Relaxed point defects in Ag3AsO4 (P-43n)

Each is one defect in a periodic cell, named by the atoms that it adds and removes. Nearby atoms may have rearranged, and its site needn't be the most stable one. Unless it was free, the lattice is the bulk crystal's, which may come from another functional.

One interstitial O atom (Ag24As8O33, charge -1, atomic moments summing to 0.9 μB), loosely relaxed in r2SCAN:
65
Lattice="6.139 -6.139 -6.139 6.139 6.139 -6.139 6.139 -6.139 6.139" pbc="T T T"
Ag 12.094 -1.404 -9.318
O 14.354 -3.855 -8.144
O 10.007 -2.193 -8.112
O 8.41 2.028 -8.143
Ag 9.226 -0.084 -7.903
O 13.12 -1.021 -7.337
O 11.759 -4.917 -7.118
O 7.115 -1.067 -7.067
O 11.221 1.011 -6.981
Ag 7.613 -3.105 -6.31
O 9.195 -4.603 -6.182
As 12.259 -0.097 -6.186
As 12.378 -6.118 -6.089
Ag 13.957 -3.098 -6.074
Ag 7.412 3.117 -6.143
Ag 10.652 -3.145 -5.955
O 6.704 -4.961 -5.154
O 11.332 -1.128 -5.189
O 7.092 1.038 -5.245
O 5.189 -1.004 -5.03
O 13.293 -5.318 -4.885
Ag 15.43 -6.044 -4.661
Ag 9.036 -6.089 -4.571
Ag 9.192 -0.036 -4.353
O 8.236 -8.119 -4.057
O 4.135 -3.925 -4.079
O 10.036 2.037 -4.098
O 4.22 2.156 -4.059
O 14.227 -2.192 -4.017
O 8.341 -2.082 -4
O 10.378 -4.053 -3.771
Ag 12.38 -7.549 -3.18
As 9.205 -9.128 -3.086
As 3.088 -3.042 -3.065
Ag 6.274 1.317 -3.113
Ag 6.117 -4.589 -2.963
Ag 6.23 -1.619 -2.988
Ag 12.222 -1.37 -2.998
As 9.272 -3.06 -2.948
Ag 12.413 -4.401 -2.848
O 10.347 -8.221 -2.191
O 4.028 -1.968 -2.128
O 8.195 -4.039 -2.038
O 10.181 -2.046 -1.914
Ag 3.219 0.046 -1.653
Ag 9.115 -6.219 -1.57
Ag 9.115 0.092 -1.435
O 11.221 0.873 -1.203
O 11.197 -5.341 -1.008
O 1.006 -0.955 -0.898
O 7.219 -1.013 -0.915
Ag 10.781 -9.244 -0.086
As 12.167 0.024 -0.052
As 12.25 -6.2 0.017
Ag 10.632 -3.191 -0.014
Ag 4.841 -3.039 -0.021
Ag 7.706 -3.158 0.065
O 5.09 -0.977 0.827
O 7.222 -5.362 0.914
O 11.206 -1.022 0.916
Ag 9.266 -6.17 1.453
O 8.307 -2.04 1.992
Ag 6.009 -4.366 2.827
As 9.188 -3.124 2.987
O 8.072 -4.247 3.6
